Relaxed structures: Fm-3m NbN(100) on Pnnm OsAs2(101)

4 cells of NbN(100) on 1 of OsAs2(101), with [01-1] along [010]; the film is strained by −0.4% and −0.5% in the plane and +0.4% along its normal. The learned potential PET-MAD placed the film on the substrate, for up to three pairs of terminations. DFT then relaxed up to 6 Å on each side of the interface, with the rest of the substrate held and the rest of the film rigid, and the same atoms of each slab alone.

The interface (36 As, 24 N, 24 Nb and 18 Os atoms), relaxed in r2SCAN+rVV10:
102
Lattice="6.1967 0 0 0 6.2004 0 0 0 50.4" pbc="T T F"
As 0.846 1.77 7.348
As 2.245 4.871 7.34
Os 3.012 2.647 7.835
Os 0.082 5.747 7.835
As 3.945 0.378 7.947
As 5.348 3.477 7.949
As 0.824 0.281 9.955
As 2.271 3.384 9.955
Os 3.107 1.085 10.387
Os 6.185 4.184 10.388
As 5.355 1.913 10.806
As 3.938 5.016 10.804
As 2.269 1.863 12.568
As 0.829 4.963 12.568
Os 0 2.668 13.019
Os 3.098 5.769 13.019
As 5.368 0.374 13.47
As 3.927 3.474 13.47
As 2.269 0.385 15.21
As 0.829 3.485 15.21
Os 0 1.19 15.661
Os 3.098 4.29 15.661
As 3.927 1.996 16.112
As 5.368 5.096 16.112
As 0.829 2.007 17.852
As 2.269 5.107 17.852
Os 3.098 2.812 18.303
Os 0 5.913 18.303
As 3.927 0.518 18.754
As 5.368 3.618 18.754
As 0.829 0.529 20.494
As 2.269 3.629 20.494
Os 3.098 1.334 20.945
Os 0 4.434 20.945
As 5.368 2.14 21.396
As 3.927 5.24 21.396
As 2.269 2.151 23.137
As 0.829 5.251 23.137
Os 0 2.956 23.587
Os 3.098 6.056 23.587
As 5.368 0.662 24.038
As 3.927 3.762 24.038
As 2.279 0.682 25.791
As 0.82 3.782 25.791
Os 0.001 1.503 26.217
Os 3.098 4.604 26.215
As 3.945 2.308 26.666
As 5.349 5.408 26.665
As 0.87 2.226 28.464
As 2.23 5.33 28.462
Os 6.165 0.02 28.909
Os 3.128 3.122 28.904
As 3.812 0.738 29.423
As 5.479 3.841 29.413
Nb 6.173 0.115 31.307
Nb 3.173 3.226 31.305
N 1.54 1.729 31.832
N 1.597 4.829 31.843
Nb 3.039 0.208 31.989
N 4.695 1.76 32.035
Nb 0.083 3.289 31.969
N 4.649 4.853 32.039
N 3.088 3.273 33.996
N 0.006 0.182 34.078
Nb 1.6 1.696 34.06
Nb 1.598 4.877 34.077
N 3.197 0.194 34.189
Nb 4.699 1.794 34.181
N 0.07 3.297 34.16
Nb 4.641 4.785 34.16
Nb 3.252 3.278 36.248
Nb 0.173 0.175 36.299
N 1.544 1.878 36.293
N 1.543 4.666 36.301
Nb 2.912 0.173 36.415
N 4.637 1.558 36.369
Nb 6.029 3.268 36.39
N 4.649 4.986 36.354
N 0.077 0.199 38.511
N 3.175 0.199 38.511
Nb 1.626 1.749 38.511
Nb 4.724 1.749 38.511
N 0.077 3.299 38.511
N 3.175 3.299 38.511
Nb 1.626 4.849 38.511
Nb 4.724 4.849 38.511
N 1.626 1.75 40.678
N 4.725 1.75 40.678
N 1.626 4.85 40.678
N 4.725 4.85 40.678
Nb 0.077 0.2 40.873
Nb 3.175 0.2 40.873
Nb 0.077 3.3 40.873
Nb 3.175 3.3 40.873
Nb 1.632 1.748 42.797
Nb 4.73 1.748 42.797
Nb 1.632 4.848 42.797
Nb 4.73 4.848 42.797
N 0.085 0.199 43.075
N 3.183 0.199 43.075
N 0.085 3.3 43.075
N 3.183 3.3 43.075

The strained slab of Fm-3m NbN(100) alone (24 N and 24 Nb atoms), relaxed in r2SCAN+rVV10:
48
Lattice="6.1967 0 0 0 6.2004 0 0 0 25.6" pbc="T T F"
N 1.617 1.642 7.152
N 4.737 1.673 7.151
N 4.715 4.742 7.152
N 1.639 4.773 7.151
Nb 0.058 0.092 7.471
Nb 3.198 0.124 7.471
Nb 0.099 3.224 7.471
Nb 3.156 3.193 7.471
N 0.218 0.129 9.537
N 3.037 0.086 9.538
Nb 4.714 1.528 9.465
Nb 1.64 1.787 9.469
N 3.316 3.229 9.537
N 6.135 3.187 9.538
Nb 1.616 4.629 9.465
Nb 4.738 4.887 9.469
N 1.483 1.669 11.675
N 4.869 1.653 11.673
N 1.771 4.753 11.673
N 4.582 4.769 11.675
Nb 3.168 0.262 11.755
Nb 3.185 3.06 11.752
Nb 0.07 3.362 11.755
Nb 0.086 6.16 11.752
N 0.081 0.112 13.895
N 3.18 0.112 13.895
Nb 1.631 1.662 13.895
Nb 4.729 1.662 13.895
N 0.081 3.213 13.895
N 3.18 3.213 13.895
Nb 1.631 4.763 13.895
Nb 4.729 4.763 13.895
N 1.631 1.664 16.061
N 4.73 1.664 16.061
N 1.631 4.764 16.061
N 4.73 4.764 16.061
Nb 0.082 0.113 16.256
Nb 3.18 0.113 16.256
Nb 0.082 3.213 16.256
Nb 3.18 3.213 16.256
Nb 1.637 1.662 18.18
Nb 4.735 1.662 18.18
Nb 1.637 4.762 18.18
Nb 4.735 4.762 18.18
N 0.09 0.113 18.459
N 3.188 0.113 18.459
N 0.09 3.213 18.459
N 3.188 3.213 18.459
